Relaxed structures: R-3c NaNO3(10-11) on P63mc GaN(11-20)

2 cells of NaNO3(10-11) on 2 of GaN(11-20), with [1-210] along [0001]; the film is strained by +2.9% and +0.0% in the plane and +0.0% along its normal. The learned potential PET-MAD placed the film on the substrate, for up to three pairs of terminations. DFT then relaxed up to 6 Å on each side of the interface, with the rest of the substrate held and the rest of the film rigid, and the same atoms of each slab alone.

The strained slab of R-3c NaNO3(10-11) alone (18 N, 18 Na and 54 O atoms), relaxed in r2SCAN+rVV10:
90
Lattice="5.1828 0 0 0 11.0241 0 0 0 32" pbc="T T F"
O 0.356 4.576 6.606
Na 2.51 3.622 6.666
O 3.587 1.574 6.893
O 1.572 0.799 7.105
N 2.743 0.864 7.51
N 5.022 5.219 7.542
O 3.773 5.392 7.554
O 3.111 0.263 8.549
O 0.54 5.682 8.47
Na 5.152 1.47 8.659
Na 2.518 7.062 8.672
O 4.456 8.378 8.668
O 1.781 3.048 8.802
O 1.187 8.69 9.633
O 3.766 3.241 9.657
N 5.112 8.684 9.672
N 2.522 3.287 9.782
Na 2.581 10.313 10.649
O 0.693 0.736 10.732
Na 5.179 4.855 10.72
O 3.243 6.227 10.733
O 4.532 9.001 10.745
O 2.004 3.582 10.88
O 3.969 0.959 11.746
N 0.036 0.94 11.781
O 1.36 6.48 11.776
N 2.611 6.452 11.791
Na 2.587 2.587 12.845
O 4.529 4.037 12.828
Na 5.178 8.099 12.845
O 1.937 9.549 12.828
O 0.643 1.13 12.858
O 3.234 6.642 12.858
O 1.238 4.253 13.894
N 5.165 4.25 13.896
N 2.574 9.762 13.896
O 3.829 9.765 13.894
Na 5.177 0.403 14.948
O 3.237 1.858 14.933
Na 2.586 5.915 14.948
O 0.646 7.37 14.933
O 4.529 4.463 14.963
O 1.938 9.975 14.963
O 1.338 2.07 15.998
N 2.604 2.068 15.997
N 0.013 7.58 15.997
O 3.93 7.582 15.998
O 1.937 5.185 17.035
O 4.529 10.697 17.035
O 3.234 2.279 17.065
Na 5.178 3.735 17.052
O 0.643 7.79 17.065
Na 2.587 9.247 17.052
N 2.574 5.399 18.103
O 3.829 5.401 18.102
O 1.238 10.913 18.102
N 5.165 10.911 18.103
O 0.646 3.006 19.14
O 3.237 8.518 19.14
O 4.529 0.099 19.171
Na 2.586 1.551 19.155
O 1.938 5.611 19.171
Na 5.177 7.063 19.155
N 0.022 3.204 20.203
O 3.958 3.174 20.216
O 1.376 8.688 20.238
N 2.623 8.711 20.21
O 4.59 6.08 21.123
O 1.942 0.648 21.257
O 0.652 3.428 21.26
Na 2.589 4.796 21.283
O 3.274 8.925 21.258
Na 5.17 10.358 21.34
N 5.102 6.364 22.226
N 2.529 0.953 22.328
O 3.787 0.961 22.354
O 1.163 6.394 22.362
O 4.355 6.598 23.202
O 1.881 1.253 23.339
Na 5.134 2.575 23.324
Na 2.549 8.186 23.328
O 0.515 9.355 23.397
O 3.14 3.949 23.53
O 1.209 4.242 24.47
N 2.456 4.402 24.475
N 0.134 8.81 24.463
O 4.149 8.914 24.855
O 0.965 8.114 25.117
Na 5.125 6.026 25.304
O 2.99 5.017 25.416
